Relaxed surfaces of Ca3ZnO (Pm-3m)

Miller indices refer to the conventional cell with roughly a = 4.8 Å. A slab's termination, or an adsorbate's site, needn't be the most stable one. Unless it was free, the lattice is the bulk crystal's, which may come from another functional.

A (100) slab (9 Ca, 3 O and 3 Zn atoms), relaxed in r2SCAN with the first 5 atoms held:
15
Lattice="4.8027 0 0 0 4.8027 0 0 0 27.0267" pbc="T T F"
Zn 0 0 12.313
Ca 2.401 2.401 12.313
Ca 2.401 0 14.714
Ca 0 2.401 14.714
O 2.401 2.401 14.714
Ca 2.401 2.401 7.427
Zn 0 0 7.844
Ca 2.401 0 9.914
Ca 0 2.401 9.914
O 2.401 2.401 9.858
Ca 2.401 2.401 17.133
Zn 0 0 17.217
O 2.401 2.401 19.423
Ca 2.401 0 19.549
Ca 0 2.401 19.549

A (110) slab (15 Ca, 5 O and 5 Zn atoms), relaxed in r2SCAN:
25
Lattice="4.8027 0 0 0 6.792 0 0 0 32.0001" pbc="T T F"
Ca 2.401 1.9 7.838
Ca 0 6.589 9.101
O 2.401 0.095 9.256
Zn 0 3.084 9.466
Ca 2.401 4.921 10.638
Ca 2.401 1.5 11.081
Zn 0 0.012 12.623
O 2.401 3.43 12.606
Ca 0 3.482 12.585
Ca 2.401 5.227 14.222
Ca 2.401 1.848 14.359
Ca 0 0.072 16
O 2.401 0.117 16
Zn 0 3.524 16
Ca 2.401 1.848 17.641
Ca 2.401 5.227 17.778
Zn 0 0.012 19.377
O 2.401 3.43 19.394
Ca 0 3.482 19.416
Ca 2.401 1.5 20.919
Ca 2.401 4.921 21.362
Zn 0 3.084 22.534
O 2.401 0.095 22.744
Ca 0 6.589 22.899
Ca 2.401 1.9 24.162

A (211) slab (18 Ca, 6 O and 6 Zn atoms), relaxed in r2SCAN with the first 12 atoms held:
30
Lattice="6.792 0 0 0 8.3185 0 0 0 26.7842" pbc="T T F"
Ca 1.698 2.773 11.431
Ca 5.094 2.773 11.431
O 0 1.386 12.412
Zn 0 5.546 12.412
Ca 3.396 5.546 12.412
Ca 1.698 0 13.392
Ca 5.094 0 13.392
Ca 0 2.773 14.372
Zn 3.396 2.773 14.372
O 3.396 6.932 14.372
Ca 1.698 5.546 15.353
Ca 5.094 5.546 15.353
Ca 0.016 8.292 7.215
Ca 3.394 2.262 8.558
O 0.003 6.806 8.715
Zn 0.001 2.638 8.754
Ca 1.676 5.476 9.312
Ca 5.121 5.473 9.304
O 3.397 4.012 10.296
Ca 6.789 8.231 10.474
Zn 3.395 8.201 10.618
Zn 6.791 0.118 16.166
Ca 3.393 0.087 16.31
O 0.001 4.307 16.488
Ca 1.725 2.846 17.48
Ca 5.072 2.843 17.472
Zn 3.397 5.681 18.03
O 3.399 1.513 18.07
Ca 6.79 6.056 18.226
Ca 3.412 0.026 19.569

A (210) slab (36 Ca, 12 O and 12 Zn atoms), relaxed in r2SCAN:
60
Lattice="9.6054 0 0 0 10.7392 0 0 0 27.907" pbc="T T F"
Ca 2.261 0.935 7.621
Zn 9.576 6.208 7.862
Ca 9.237 9.522 8.266
Ca 2.551 4.315 8.63
O 2.624 9.806 8.649
Ca 4.98 9.946 8.618
Ca 7.179 3.885 8.652
O 7.158 9.507 8.853
Ca 2.462 7.678 9.407
Ca 7.076 7.425 9.607
Zn 0.145 2.17 9.718
Zn 4.663 2.204 9.788
Ca 7.395 0.106 10.644
Ca -0.001 5.317 10.63
O 2.423 5.349 10.681
O 7.186 5.252 10.72
Ca 2.26 10.689 10.763
Ca 4.805 5.329 10.958
Zn 4.796 8.557 11.734
Zn 9.591 8.58 11.717
Ca 2.361 3.239 11.886
Ca 7.237 3.248 11.992
Ca 2.246 6.576 12.736
Ca 4.812 1.017 12.758
Ca 7.38 6.465 12.843
O 2.401 1.069 12.94
O 7.219 1.069 12.932
Ca 0.007 1.118 13.072
Zn 0.018 4.336 13.928
Ca 7.215 9.64 13.872
Zn 4.821 4.256 13.979
Ca 2.412 9.69 14.035
Ca 4.81 7.473 14.835
O 2.416 7.522 14.975
O 7.203 7.522 14.967
Ca 2.577 2.126 15.064
Ca 0.01 7.574 15.149
Ca 7.049 2.015 15.171
Ca 2.435 5.343 15.915
Ca 7.164 5.352 16.021
Zn 4.788 0.012 16.19
Zn 9.598 0.035 16.173
Ca 0.002 3.262 16.949
Ca 7.063 8.642 17.144
O 7.226 3.243 17.226
O 2.383 3.339 17.187
Ca 4.802 3.274 17.277
Ca 2.593 8.486 17.263
Zn 9.465 6.387 18.119
Zn 4.948 6.421 18.189
Ca 2.273 1.166 18.3
Ca 7.265 0.914 18.5
O 2.355 9.823 19.053
Ca 7.354 4.277 19.277
Ca 2.376 4.706 19.255
Ca 0.177 9.384 19.289
O 7.427 9.525 19.258
Ca 4.435 9.809 19.641
Zn 4.774 2.384 20.045
Ca 7.064 7.656 20.286
